Relaxed crystal structures

Mg3HgSe4 (I-42m), relaxed in r2SCAN+rVV10:
{"group": "I-42m", "cell": {"a": 5.98, "c": 11.951}, "sites": [["Hg", "2a", 0, 0, 0], ["Mg", "2b", 0, 0, 0.5], ["Mg", "4d", 0, 0.5, 0.25], ["Se", "8i", 0.2583, 0.2583, 0.1287]]}
